Relaxed crystal structures

CsS2O3 (C2), relaxed in r2SCAN+rVV10:
{"group": "C2", "cell": {"a": 7.894, "b": 7.586, "c": 10.841, "beta": 126.17}, "sites": [["Cs", "4c", 0.1106, 0.713, 0.3193], ["S", "4c", 0.0925, 0.0616, -0.0359], ["S", "4c", 0.0832, 0.2326, 0.2333], ["O", "4c", 0.2427, 0.117, 0.3557], ["O", "4c", 0.1729, 0.3728, 0.197], ["O", "4c", -0.0743, 0.2907, 0.2543]]}

S3O8 (P1), relaxed in r2SCAN+rVV10:
{"group": "P1", "cell": {"a": 5.156, "b": 5.084, "c": 6.695, "alpha": 89.69, "beta": 85.85, "gamma": 120.53}, "sites": [["S", "1a", 0.21, -0.01, 0], ["S", "1a", 0.0523, 0.2884, 0.3213], ["S", "1a", 0.8153, 0.8899, 0.6789], ["O", "1a", 0.0676, -0.0028, 0.2235], ["O", "1a", 1.0778, 0.2124, 0.545], ["O", "1a", 0.9061, 1.0166, 0.8869], ["O", "1a", 0.3239, 0.5627, 0.26], ["O", "1a", 0.5273, 0.8489, 0.6533], ["O", "1a", 0.4711, 0.2774, 0.9403], ["O", "1a", 0.7637, 0.2413, 0.291], ["O", "1a", 0.8971, 0.6696, 0.63]]}

S3O8 (Cm), relaxed in r2SCAN+rVV10:
{"group": "Cm", "cell": {"a": 7.322, "b": 11.08, "c": 5.09, "beta": 126.78}, "sites": [["S", "2a", 0, 0, 0], ["S", "4b", 0.1025, 0.3719, 0.4559], ["O", "2a", 0.5434, 0, 0.2598], ["O", "2a", 0.9157, 0, 0.1898], ["O", "4b", 0.0632, 0.2835, 0.228], ["O", "4b", 0.3716, 0.3865, 0.7137], ["O", "4b", 0.498, 0.1296, 0.6164]]}

S3O8 (P1), relaxed in r2SCAN+rVV10:
{"group": "P1", "cell": {"a": 6.218, "b": 7.06, "c": 5.176, "alpha": 61.25, "beta": 57.55, "gamma": 58.48}, "sites": [["S", "1a", 0.245, 0.076, 0.976], ["S", "1a", 0.6961, 0.2798, 0.9704], ["S", "1a", -0.0579, 0.7874, 0.1909], ["O", "1a", 0.1461, 0.0834, 0.2928], ["O", "1a", 1, 0.2725, 0.8173], ["O", "1a", 0.2199, 0.8359, 0.9984], ["O", "1a", 0.761, 1.0166, 0.9937], ["O", "1a", 0.5605, 0.3061, 0.2814], ["O", "1a", 0.8257, 0.7966, 0.5084], ["O", "1a", 0.5863, 0.4203, 0.7325], ["O", "1a", -0.0141, 0.6032, 1.1086]]}

S3O8 (P1), relaxed in r2SCAN+rVV10:
{"group": "P1", "cell": {"a": 6.131, "b": 6.912, "c": 4.885, "alpha": 80.56, "beta": 104.74, "gamma": 63.21}, "sites": [["S", "1a", 0.256, 0.061, 0.023], ["S", "1a", 0.6932, 0.2345, -0.1839], ["S", "1a", 0.069, 0.7714, 0.8476], ["O", "1a", 0.4555, 1.0237, 0.2823], ["O", "1a", 0.9813, 0.1961, 1.0569], ["O", "1a", 0.2845, 0.8093, 1.0664], ["O", "1a", 0.8098, 0.9472, 0.8863], ["O", "1a", 0.6588, 0.3331, 0.5171], ["O", "1a", 0.0555, 0.8373, 0.5511], ["O", "1a", 0.2358, 0.152, 0.7297], ["O", "1a", 1.1286, 0.5506, 0.9975]]}

Cs2S2O8 (C2/m), relaxed in r2SCAN+rVV10:
{"group": "C2/m", "cell": {"a": 11.936, "b": 5.753, "c": 7.927, "beta": 115.62}, "sites": [["Cs", "4i", 0.678, 0, 0.2023], ["S", "4i", -0.0058, 0, 0.2491], ["O", "4i", 0.0537, 0, 0.0928], ["O", "4i", 0.1128, 0, 0.4125], ["O", "8j", -0.0774, 0.2122, 0.2127]]}
